Relaxed structures: R-3m Ba2PCl(0001) on P3221 SiO2(10-10)

4 cells of Ba2PCl(0001) on 3 of SiO2(10-10), with [2-1-10] along [1-210]; the film is strained by +4.9% and +0.4% in the plane and −2.0% along its normal. The learned potential PET-MAD placed the film on the substrate, for up to three pairs of terminations. DFT then relaxed up to 6 Å on each side of the interface, with the rest of the substrate held and the rest of the film rigid, and the same atoms of each slab alone.

The interface (24 Ba, 12 Cl, 90 O, 12 P and 45 Si atoms), relaxed in r2SCAN+rVV10:
183
Lattice="4.874 0 0 0 16.1483 0 0 0 57.6" pbc="T T F"
O 4.473 4.505 7.054
O 4.473 9.888 7.054
O 4.473 15.271 7.054
Si 4.843 3.753 8.305
Si 4.843 9.136 8.305
Si 4.843 14.519 8.305
O 4.135 2.419 8.847
O 4.135 7.802 8.847
O 4.135 13.184 8.847
O 1.075 4.196 9.401
O 1.075 9.578 9.401
O 1.075 14.961 9.401
O 2.128 1.178 9.991
O 2.128 6.56 9.991
O 2.128 11.943 9.991
Si 3.595 1.794 10.236
Si 3.595 7.177 10.236
Si 3.595 12.559 10.236
Si 1.16 5.38 10.512
Si 1.16 10.763 10.512
Si 1.16 16.146 10.512
O 4.555 0.599 10.743
O 4.555 5.982 10.743
O 4.555 11.364 10.743
O 3.562 2.972 11.339
O 3.562 8.355 11.339
O 3.562 13.738 11.339
O 1.696 4.76 11.896
O 1.696 10.143 11.896
O 1.696 15.526 11.896
Si 2.619 3.579 12.499
Si 2.619 8.961 12.499
Si 2.619 14.344 12.499
O 1.676 2.396 13.063
O 1.676 7.778 13.063
O 1.676 13.161 13.063
O 3.544 4.193 13.664
O 3.544 9.575 13.664
O 3.544 14.958 13.664
O 4.529 1.19 14.232
O 4.529 6.573 14.232
O 4.529 11.956 14.232
Si 1.132 1.794 14.458
Si 1.132 7.177 14.458
Si 1.132 12.56 14.458
Si 3.569 0 14.758
Si 3.569 5.383 14.758
Si 3.569 10.765 14.758
O 2.092 0.604 14.984
O 2.092 5.987 14.984
O 2.092 11.37 14.984
O 1.107 2.984 15.552
O 1.107 8.367 15.552
O 1.107 13.75 15.552
O 4.112 4.779 16.15
O 4.112 10.161 16.15
O 4.112 15.544 16.15
Si 0.173 3.588 16.719
Si 0.173 8.971 16.719
Si 0.173 14.354 16.719
O 4.112 2.398 17.287
O 4.112 7.781 17.287
O 4.112 13.164 17.287
O 1.107 4.193 17.885
O 1.107 9.575 17.885
O 1.107 14.958 17.885
O 2.092 1.19 18.453
O 2.092 6.573 18.453
O 2.092 11.956 18.453
Si 3.569 1.794 18.679
Si 3.569 7.177 18.679
Si 3.569 12.56 18.679
Si 1.132 0 18.979
Si 1.132 5.383 18.979
Si 1.132 10.765 18.979
O 4.529 0.604 19.205
O 4.529 5.987 19.205
O 4.529 11.37 19.205
O 3.544 2.984 19.773
O 3.544 8.367 19.773
O 3.544 13.75 19.773
O 1.675 4.779 20.371
O 1.675 10.161 20.371
O 1.675 15.544 20.371
Si 2.61 3.588 20.94
Si 2.61 8.971 20.94
Si 2.61 14.354 20.94
O 1.675 2.398 21.508
O 1.675 7.781 21.508
O 1.675 13.164 21.508
O 3.544 4.193 22.106
O 3.544 9.575 22.106
O 3.544 14.958 22.106
O 4.529 1.19 22.674
O 4.529 6.573 22.674
O 4.529 11.956 22.674
Si 1.132 1.794 22.9
Si 1.132 7.177 22.9
Si 1.132 12.56 22.9
Si 3.564 5.403 23.163
Si 3.593 10.729 23.239
Si 3.561 16.144 23.198
O 2.084 0.603 23.431
O 2.079 5.964 23.398
O 2.127 11.392 23.421
O 1.147 3.024 23.915
O 1.148 8.321 24.033
O 1.049 13.714 24.09
O 4.226 4.922 24.53
O 4.091 9.988 24.602
O 4.032 15.499 24.596
Si 0.357 3.805 25.06
Si 0.405 9.067 25.26
Si 0.149 14.403 25.267
O 4.226 2.746 25.752
O 1.529 4.442 25.94
O 1.437 10.146 25.899
O 4.248 13.264 26.091
O 0.039 7.98 26.41
O 0.942 15.323 26.382
O 1.991 1.537 26.565
Si 3.354 2.295 27.01
O 3.632 5.854 26.995
Si 2.31 4.993 27.233
Si 0.946 0.513 27.26
Si 1.383 10.876 27.326
O 2.325 12.162 27.448
Si 3.892 12.68 27.596
O 4.399 1.217 27.7
Si 4.714 6.898 27.666
O 4.75 11.26 27.731
O 2.89 3.572 27.938
O 1.211 5.927 27.976
Cl 2.007 9.411 28.628
O 4.101 13.603 28.838
Cl 1.771 0.193 29.121
O 4.321 7.463 29.07
Ba 1.681 13.605 30.532
Ba 4.177 1.777 30.82
Ba 1.693 6.081 30.846
Ba 4.292 9.617 30.792
P 1.724 3.168 32.284
P 4.141 15.204 32.346
P 1.8 11.069 32.372
P 4.181 7.137 32.674
Ba 1.718 0.313 33.96
Ba 4.199 12.475 33.963
Ba 4.163 4.397 34.081
Ba 1.762 8.48 34.218
Cl 4.181 1.711 36.025
Cl 1.744 5.748 36.025
Cl 4.181 9.785 36.025
Cl 1.744 13.822 36.025
Ba 1.744 3.072 38.026
Ba 4.181 7.109 38.026
Ba 1.744 11.146 38.026
Ba 4.181 15.183 38.026
P 1.744 0.365 39.671
P 4.181 4.402 39.671
P 1.744 8.439 39.671
P 4.181 12.476 39.671
Ba 4.181 1.695 41.314
Ba 1.744 5.732 41.314
Ba 4.181 9.769 41.314
Ba 1.744 13.806 41.314
Cl 1.744 3.057 43.317
Cl 4.181 7.094 43.317
Cl 1.744 11.131 43.317
Cl 4.181 15.168 43.317
Ba 1.742 0.419 45.396
Ba 4.181 4.341 45.355
Ba 1.742 8.493 45.396
Ba 4.181 12.415 45.355
P 1.742 5.726 46.95
P 1.742 13.8 46.95
P 4.18 1.671 47.057
P 4.18 9.745 47.057
Ba 4.181 6.916 48.577
Ba 4.181 14.99 48.577
Ba 1.745 3.153 48.752
Ba 1.745 11.227 48.752
Cl 4.183 4.402 50.402
Cl 4.183 12.476 50.402

The strained slab of R-3m Ba2PCl(0001) alone (24 Ba, 12 Cl and 12 P atoms), relaxed in r2SCAN+rVV10:
48
Lattice="4.874 0 0 0 16.1483 0 0 0 34.56" pbc="T T F"
Cl 1.747 0.451 6.618
Cl 1.747 8.525 6.618
Ba 4.183 1.691 8.232
Ba 4.183 9.765 8.232
Ba 1.746 5.999 8.415
Ba 1.746 14.073 8.415
P 1.746 3.175 9.921
P 1.746 11.249 9.921
P 4.183 7.193 10.043
P 4.183 15.267 10.043
Ba 4.183 4.435 11.6
Ba 4.183 12.509 11.6
Ba 1.746 0.495 11.652
Ba 1.746 8.57 11.652
Cl 4.184 1.79 13.633
Cl 1.747 5.827 13.633
Cl 4.184 9.865 13.633
Cl 1.747 13.902 13.633
Ba 1.747 3.151 15.634
Ba 4.184 7.188 15.634
Ba 1.747 11.225 15.634
Ba 4.184 15.262 15.634
P 1.747 0.444 17.279
P 4.184 4.481 17.279
P 1.747 8.518 17.279
P 4.184 12.555 17.279
Ba 4.185 1.774 18.922
Ba 1.748 5.811 18.922
Ba 4.185 9.848 18.922
Ba 1.748 13.886 18.922
Cl 1.747 3.136 20.925
Cl 4.184 7.173 20.925
Cl 1.747 11.21 20.925
Cl 4.184 15.247 20.925
Ba 1.746 0.498 23.004
Ba 4.184 4.42 22.962
Ba 1.746 8.572 23.004
Ba 4.184 12.494 22.962
P 1.745 5.805 24.558
P 1.745 13.879 24.558
P 4.183 1.75 24.665
P 4.183 9.824 24.665
Ba 4.184 6.995 26.184
Ba 4.184 15.069 26.184
Ba 1.748 3.232 26.359
Ba 1.748 11.306 26.359
Cl 4.186 4.481 28.01
Cl 4.186 12.555 28.01

The interface (24 Ba, 12 Cl, 90 O, 12 P and 45 Si atoms), relaxed in r2SCAN+rVV10:
183
Lattice="4.874 0 0 0 16.1483 0 0 0 56" pbc="T T F"
O 0.984 3.945 6.547
O 0.984 9.328 6.547
O 0.984 14.711 6.547
O 2.753 0.761 6.785
O 2.753 6.143 6.785
O 2.753 11.526 6.785
Si 1.468 5.165 7.336
Si 1.468 10.547 7.336
Si 1.468 15.93 7.336
O 0.406 1.032 7.642
Si 3.839 1.584 7.554
O 0.406 6.415 7.642
Si 3.839 6.967 7.554
O 0.406 11.797 7.642
Si 3.839 12.349 7.554
O 3.558 2.802 8.498
O 3.558 8.185 8.498
O 3.558 13.568 8.498
O 1.97 4.863 8.9
O 1.97 10.246 8.9
O 1.97 15.629 8.9
Si 2.636 3.586 9.596
Si 2.636 8.969 9.596
Si 2.636 14.352 9.596
O 1.626 2.469 10.171
O 1.626 7.852 10.171
O 1.626 13.235 10.171
O 3.572 4.16 10.782
O 3.572 9.543 10.782
O 3.572 14.926 10.782
O 4.532 1.18 11.305
O 4.532 6.563 11.305
O 4.532 11.946 11.305
Si 1.129 1.802 11.55
Si 1.129 7.185 11.55
Si 1.129 12.568 11.55
Si 3.569 0 11.851
Si 3.569 5.383 11.851
Si 3.569 10.765 11.851
O 2.092 0.604 12.077
O 2.092 5.987 12.077
O 2.092 11.37 12.077
O 1.107 2.984 12.645
O 1.107 8.367 12.645
O 1.107 13.75 12.645
O 4.112 4.779 13.243
O 4.112 10.161 13.243
O 4.112 15.544 13.243
Si 0.173 3.588 13.811
Si 0.173 8.971 13.811
Si 0.173 14.354 13.811
O 4.112 2.398 14.38
O 4.112 7.781 14.38
O 4.112 13.164 14.38
O 1.107 4.193 14.978
O 1.107 9.575 14.978
O 1.107 14.958 14.978
O 2.092 1.19 15.546
O 2.092 6.573 15.546
O 2.092 11.956 15.546
Si 3.569 1.794 15.772
Si 3.569 7.177 15.772
Si 3.569 12.56 15.772
Si 1.132 0 16.072
Si 1.132 5.383 16.072
Si 1.132 10.765 16.072
O 4.529 0.604 16.298
O 4.529 5.987 16.298
O 4.529 11.37 16.298
O 3.544 2.984 16.866
O 3.544 8.367 16.866
O 3.544 13.75 16.866
O 1.675 4.779 17.464
O 1.675 10.161 17.464
O 1.675 15.544 17.464
Si 2.61 3.588 18.032
Si 2.61 8.971 18.032
Si 2.61 14.354 18.032
O 1.675 2.398 18.601
O 1.675 7.781 18.601
O 1.675 13.164 18.601
O 3.544 4.193 19.199
O 3.544 9.575 19.199
O 3.544 14.958 19.199
O 4.529 1.19 19.767
O 4.529 6.573 19.767
O 4.529 11.956 19.767
Si 1.132 1.794 19.993
Si 1.132 7.177 19.993
Si 1.132 12.56 19.993
Si 3.569 0 20.293
Si 3.569 5.383 20.293
Si 3.569 10.765 20.293
O 2.092 0.604 20.519
O 2.092 5.987 20.519
O 2.092 11.37 20.519
O 1.107 2.984 21.087
O 1.107 8.367 21.087
O 1.107 13.75 21.087
O 4.085 4.733 21.687
O 4.12 10.166 21.676
O 4.1 15.56 21.692
Si 0.15 14.348 22.226
Si 0.215 3.607 22.276
Si 0.257 9.056 22.28
O 4.068 13.179 22.787
O 4.273 2.314 22.873
O 4.251 7.95 23.055
O 1.294 9.805 23.264
O 1.136 4.284 23.407
O 1.093 14.972 23.378
O 2.052 1.226 23.828
O 2.222 6.63 24.069
Si 3.538 1.78 24.188
O 2.145 12.126 24.273
Si 3.664 12.648 24.264
Si 1.187 0.008 24.45
Si 3.673 7.271 24.405
Si 1.21 10.821 24.521
Si 1.238 5.438 24.562
O 4.584 11.395 24.66
O 4.429 0.407 24.806
O 4.656 6.065 24.843
O 3.518 2.923 25.278
O 3.892 13.904 25.267
O 3.587 8.363 25.593
O 1.988 15.628 25.729
O 1.798 4.771 25.91
O 1.574 10.014 25.851
Si 3.548 15.287 26.029
Si 2.409 3.349 26.426
Si 2.651 9.128 26.691
O 1.441 2.22 26.853
O 4.115 15.521 27.43
Cl 3.773 10.723 27.558
O 2.089 8.289 27.877
Cl 3.675 3.898 27.997
Ba 1.078 2.109 29.52
Ba 3.336 6.539 29.622
Ba 3.603 14.339 29.73
Ba 1.174 10.159 29.846
P 1.025 4.989 31.166
P 3.523 0.88 31.317
P 1.133 13.001 31.294
P 3.573 8.989 31.544
Ba 3.485 3.659 32.805
Ba 3.566 11.722 33.032
Ba 1.104 15.761 32.968
Ba 1.081 7.579 33.06
Cl 1.1 2.286 34.941
Cl 3.537 6.323 34.941
Cl 1.1 10.36 34.941
Cl 3.537 14.397 34.941
Ba 3.537 0.925 36.942
Ba 1.1 4.962 36.942
Ba 3.537 8.999 36.942
Ba 1.1 13.037 36.942
P 3.536 3.632 38.587
P 1.099 7.669 38.587
P 3.536 11.706 38.587
P 1.099 15.743 38.587
Ba 1.1 2.302 40.23
Ba 3.537 6.339 40.23
Ba 1.1 10.376 40.23
Ba 3.537 14.413 40.23
Cl 3.537 0.94 42.233
Cl 1.1 4.977 42.233
Cl 3.537 9.014 42.233
Cl 1.1 13.051 42.233
Ba 3.535 3.578 44.312
Ba 1.1 7.731 44.271
Ba 3.535 11.652 44.312
Ba 1.1 15.805 44.271
P 3.535 6.345 45.866
P 3.535 14.419 45.866
P 1.099 2.326 45.973
P 1.099 10.4 45.973
Ba 1.1 5.155 47.493
Ba 1.1 13.229 47.493
Ba 3.538 0.844 47.668
Ba 3.538 8.918 47.668
Cl 1.102 7.669 49.318
Cl 1.102 15.743 49.318
